Relaxed structures from a DFT study of Al(C2H5)Cl2 adsorbed on Al/Co-terminated CoAl(110)

They can include metastable forms and reference structures, such as a clean host or a free molecule. Learned potentials proposed many of the starting structures, and made any amorphous part.

A slab (Al33C2Cl2Co32H5), relaxed in rev-vdW-DF2 with the first 32 atoms held:
74
Lattice="9.8332 0 0 -3.2777 9.2708 0 0 0 25" pbc="T T F"
Al 0 0 6
Co 2.458 0 6
Al 4.917 0 6
Co 7.375 0 6
Co -0.819 2.318 6
Al 1.639 2.318 6
Co 4.097 2.318 6
Al 6.555 2.318 6
Al -1.639 4.635 6
Co 0.819 4.635 6
Al 3.278 4.635 6
Co 5.736 4.635 6
Co -2.458 6.953 6
Al 0 6.953 6
Co 2.458 6.953 6
Al 4.917 6.953 6
Co 0.819 1.159 8.007
Al 3.278 1.159 8.007
Co 5.736 1.159 8.007
Al 8.194 1.159 8.007
Al 0 3.477 8.007
Co 2.458 3.477 8.007
Al 4.917 3.477 8.007
Co 7.375 3.477 8.007
Co -0.819 5.794 8.007
Al 1.639 5.794 8.007
Co 4.097 5.794 8.007
Al 6.555 5.794 8.007
Al -1.639 8.112 8.007
Co 0.819 8.112 8.007
Al 3.278 8.112 8.007
Co 5.736 8.112 8.007
Al 0.001 0.003 10.032
Co 2.445 0.002 10.013
Al 4.918 0.002 10.008
Co 7.374 0.001 9.985
Co -0.812 2.312 10.015
Al 1.645 2.298 10.025
Co 4.095 2.33 9.996
Al 6.552 2.324 10.04
Co 0.822 4.636 9.991
Al 3.283 4.646 10.002
Co 5.739 4.627 10.004
Al 8.189 4.638 10.012
Al -0.005 6.948 10.038
Co -2.455 6.953 9.998
Co 2.45 6.957 9.993
Al 4.904 6.957 10.013
Co 5.726 1.136 11.945
Co 4.06 5.794 11.941
Co 0.829 8.135 11.943
Co 5.709 8.127 11.932
Al 0.066 3.466 11.992
Co 2.46 3.488 11.959
Co 7.364 3.56 12.003
Co -0.916 5.777 11.999
Co 0.797 1.144 12.071
Al 3.308 1.173 12.078
Al 8.145 1.171 12.066
Al 1.615 5.801 12.101
Al 6.454 5.85 12.075
Al -1.628 8.091 12.1
Al 3.271 8.105 12.148
Al 4.903 3.467 12.151
Cl -1.206 4.35 13.839
Al 2.052 3.013 14.136
Cl 0.778 1.126 14.458
H 2.824 4.761 15.765
C 2.458 3.731 15.924
H 3.327 3.159 16.302
H 0.453 4.303 16.608
C 1.312 3.702 16.945
H 0.945 2.679 17.116
H 1.63 4.104 17.92

A slab (Al33C2Cl2Co32H5), relaxed in rev-vdW-DF2 with the first 32 atoms held:
74
Lattice="9.8332 0 0 -3.2777 9.2708 0 0 0 25" pbc="T T F"
Al 0 0 6
Co 2.458 0 6
Al 4.917 0 6
Co 7.375 0 6
Co -0.819 2.318 6
Al 1.639 2.318 6
Co 4.097 2.318 6
Al 6.555 2.318 6
Al -1.639 4.635 6
Co 0.819 4.635 6
Al 3.278 4.635 6
Co 5.736 4.635 6
Co -2.458 6.953 6
Al 0 6.953 6
Co 2.458 6.953 6
Al 4.917 6.953 6
Co 0.819 1.159 8.007
Al 3.278 1.159 8.007
Co 5.736 1.159 8.007
Al 8.194 1.159 8.007
Al 0 3.477 8.007
Co 2.458 3.477 8.007
Al 4.917 3.477 8.007
Co 7.375 3.477 8.007
Co -0.819 5.794 8.007
Al 1.639 5.794 8.007
Co 4.097 5.794 8.007
Al 6.555 5.794 8.007
Al -1.639 8.112 8.007
Co 0.819 8.112 8.007
Al 3.278 8.112 8.007
Co 5.736 8.112 8.007
Co 2.459 0.003 9.98
Al 4.928 0.017 9.996
Al 9.828 0.003 10.013
Al 1.635 2.316 10.006
Co 4.095 2.32 9.994
Al 6.554 2.312 10.018
Co 9.004 2.321 9.995
Co 0.807 4.641 10.008
Al 3.281 4.635 10.007
Co 5.743 4.63 9.995
Co -2.443 6.94 10.015
Al -0.008 6.945 10.031
Co 2.464 6.969 10.002
Al 4.916 6.952 10.015
Co 4.093 9.261 10.016
Al -1.637 4.638 10.053
Co 5.734 1.144 11.938
Co 0.807 1.176 11.932
Co 2.443 3.472 11.923
Co 7.352 3.452 11.949
Co 4.105 5.788 11.925
Co 5.72 8.11 11.93
Co 0.826 8.152 11.909
Al 3.265 1.152 12.137
Al -0.005 3.462 12.104
Al 4.898 3.463 12.135
Co -0.819 5.83 12.084
Al 1.668 5.804 12.053
Al 6.543 5.793 12.117
Al -1.646 8.166 12.093
Al 8.185 1.141 12.152
Al 3.247 8.087 12.372
Al 0.747 7.905 14.237
Cl -0.35 5.815 14.406
H 3.516 1.74 14.919
Cl 2.948 7.587 14.858
H -1.18 8.985 15.516
C -0.086 8.973 15.675
C 3.735 1.127 15.812
H 4.829 1.139 15.948
H 0.083 8.405 16.608
H 3.289 1.659 16.668

A slab (Al33C2Cl2Co32H5), relaxed in rev-vdW-DF2 with the first 32 atoms held:
74
Lattice="9.8332 0 0 -3.2777 9.2708 0 0 0 25" pbc="T T F"
Al 0 0 6
Co 2.458 0 6
Al 4.917 0 6
Co 7.375 0 6
Co -0.819 2.318 6
Al 1.639 2.318 6
Co 4.097 2.318 6
Al 6.555 2.318 6
Al -1.639 4.635 6
Co 0.819 4.635 6
Al 3.278 4.635 6
Co 5.736 4.635 6
Co -2.458 6.953 6
Al 0 6.953 6
Co 2.458 6.953 6
Al 4.917 6.953 6
Co 0.819 1.159 8.007
Al 3.278 1.159 8.007
Co 5.736 1.159 8.007
Al 8.194 1.159 8.007
Al 0 3.477 8.007
Co 2.458 3.477 8.007
Al 4.917 3.477 8.007
Co 7.375 3.477 8.007
Co -0.819 5.794 8.007
Al 1.639 5.794 8.007
Co 4.097 5.794 8.007
Al 6.555 5.794 8.007
Al -1.639 8.112 8.007
Co 0.819 8.112 8.007
Al 3.278 8.112 8.007
Co 5.736 8.112 8.007
Co 7.38 0.01 10.016
Al 1.647 2.326 10.03
Co 4.082 2.331 10.015
Al 6.556 2.319 10.015
Co 9.009 2.302 10.002
Co 0.832 4.63 10.008
Co 5.729 4.641 9.995
Al 8.191 4.636 10.007
Co 2.469 6.949 9.995
Co -2.455 6.951 9.994
Al 0.004 6.955 10.006
Al 4.918 6.959 10.018
Co -0.82 9.268 9.98
Al 1.645 9.268 10.013
Al 6.545 9.254 9.996
Al 3.276 4.632 10.053
Co 0.814 1.119 11.909
Co 5.753 1.16 11.93
Co 7.369 3.483 11.925
Co -0.804 5.799 11.922
Co 4.12 5.818 11.948
Co 0.832 8.095 11.931
Co 5.739 8.127 11.938
Al 3.285 1.105 12.093
Co 2.459 3.441 12.082
Al -0.029 3.466 12.054
Al 4.931 3.477 12.117
Al 1.644 5.809 12.103
Al 6.574 5.808 12.135
Al -1.626 8.119 12.136
Al 3.287 8.129 12.152
Al 8.227 1.184 12.376
Al 0.898 1.367 14.237
Cl 1.977 3.468 14.401
Cl 8.532 1.666 14.864
H -1.803 7.538 14.913
H 2.846 0.322 15.512
C 1.753 0.311 15.671
C -2.038 8.145 15.806
H 6.702 8.109 15.941
H 1.573 0.874 16.605
H -1.581 7.623 16.662

A slab (Al33C2Cl2Co32H5), relaxed in rev-vdW-DF2 with the first 32 atoms held:
74
Lattice="9.8332 0 0 -3.2777 9.2708 0 0 0 25" pbc="T T F"
Al 0 0 6
Co 2.458 0 6
Al 4.917 0 6
Co 7.375 0 6
Co -0.819 2.318 6
Al 1.639 2.318 6
Co 4.097 2.318 6
Al 6.555 2.318 6
Al -1.639 4.635 6
Co 0.819 4.635 6
Al 3.278 4.635 6
Co 5.736 4.635 6
Co -2.458 6.953 6
Al 0 6.953 6
Co 2.458 6.953 6
Al 4.917 6.953 6
Co 0.819 1.159 8.007
Al 3.278 1.159 8.007
Co 5.736 1.159 8.007
Al 8.194 1.159 8.007
Al 0 3.477 8.007
Co 2.458 3.477 8.007
Al 4.917 3.477 8.007
Co 7.375 3.477 8.007
Co -0.819 5.794 8.007
Al 1.639 5.794 8.007
Co 4.097 5.794 8.007
Al 6.555 5.794 8.007
Al -1.639 8.112 8.007
Co 0.819 8.112 8.007
Al 3.278 8.112 8.007
Co 5.736 8.112 8.007
Al 4.921 0.003 10.044
Co 7.353 0.008 10.008
Al 1.64 2.319 10.003
Co 4.113 2.307 10.005
Co 8.999 2.334 10.01
Co 0.817 4.637 9.988
Al 3.273 4.64 10.002
Co 5.753 4.623 10.007
Al 8.193 4.63 10.044
Co -2.45 6.948 9.985
Al 0.004 6.951 10.01
Co 2.456 6.955 9.99
Al 4.916 6.951 10.002
Al -3.267 9.263 10.005
Co -0.814 9.265 9.986
Al 6.555 2.318 10.085
Co 0.844 1.151 11.93
Co 2.476 3.472 11.92
Co -0.789 5.808 11.936
Co 4.11 5.781 11.922
Co 0.817 8.08 11.936
Co 5.75 8.086 11.923
Al 8.262 1.104 12.001
Co 5.754 1.117 12.139
Al 3.246 1.158 12.069
Al 0.059 3.474 12.099
Al 4.891 3.495 12.052
Co 7.425 3.468 12.143
Al 6.547 5.824 12.073
Al -1.637 8.108 12.142
Al 3.304 8.059 12.108
Al 1.664 5.779 12.15
Al 7.082 1.949 14.211
Cl 7.173 4.182 14.448
Cl 5.013 1.113 14.452
H 0.402 1.358 14.643
H 8.21 0.019 15.398
C 8.258 1.111 15.556
C -0.123 1.593 15.587
H -0.052 2.683 15.733
H 0.448 1.114 16.399
H 7.767 1.302 16.529

A slab (Al33C2Cl2Co32H5), relaxed in rev-vdW-DF2 with the first 32 atoms held:
74
Lattice="9.8332 0 0 -3.2777 9.2708 0 0 0 25" pbc="T T F"
Al 0 0 6
Co 2.458 0 6
Al 4.917 0 6
Co 7.375 0 6
Co -0.819 2.318 6
Al 1.639 2.318 6
Co 4.097 2.318 6
Al 6.555 2.318 6
Al -1.639 4.635 6
Co 0.819 4.635 6
Al 3.278 4.635 6
Co 5.736 4.635 6
Co -2.458 6.953 6
Al 0 6.953 6
Co 2.458 6.953 6
Al 4.917 6.953 6
Co 0.819 1.159 8.007
Al 3.278 1.159 8.007
Co 5.736 1.159 8.007
Al 8.194 1.159 8.007
Al 0 3.477 8.007
Co 2.458 3.477 8.007
Al 4.917 3.477 8.007
Co 7.375 3.477 8.007
Co -0.819 5.794 8.007
Al 1.639 5.794 8.007
Co 4.097 5.794 8.007
Al 6.555 5.794 8.007
Al -1.639 8.112 8.007
Co 0.819 8.112 8.007
Al 3.278 8.112 8.007
Co 5.736 8.112 8.007
Al 0.002 0.001 10.008
Co 2.458 0.001 9.986
Al 4.918 0.003 10.033
Co 7.361 0.001 10.012
Co -0.822 2.329 9.994
Al 1.636 2.323 10.039
Co 4.105 2.314 10.017
Al 6.561 2.298 10.025
Al -1.633 4.647 10.001
Co 0.823 4.627 10.003
Al 3.273 4.638 10.012
Co 5.738 4.635 9.992
Al 4.912 6.947 10.039
Al -0.012 6.957 10.014
Co 2.462 6.954 9.998
Co 7.367 6.957 9.995
Co 0.812 1.133 11.945
Co -0.856 5.79 11.943
Co 0.795 8.127 11.934
Co 5.748 8.131 11.944
Al 4.988 3.466 12
Co 7.381 3.488 11.953
Co 2.449 3.559 12.002
Co 4.002 5.776 11.999
Co 5.719 1.142 12.075
Al 3.23 1.17 12.065
Al 8.229 1.167 12.069
Al -0.01 3.464 12.145
Al 1.539 5.849 12.073
Al 6.532 5.797 12.104
Al -1.644 8.103 12.148
Al 3.29 8.09 12.103
Cl 3.704 4.352 13.837
Al 7.033 2.963 14.127
Cl 5.647 1.17 14.469
H -1.152 5.397 15.154
H -0.086 4.016 15.446
C -0.98 4.539 15.825
C 7.639 3.606 15.889
H 6.776 4.115 16.357
H 7.846 2.723 16.518
H -0.722 4.946 16.816
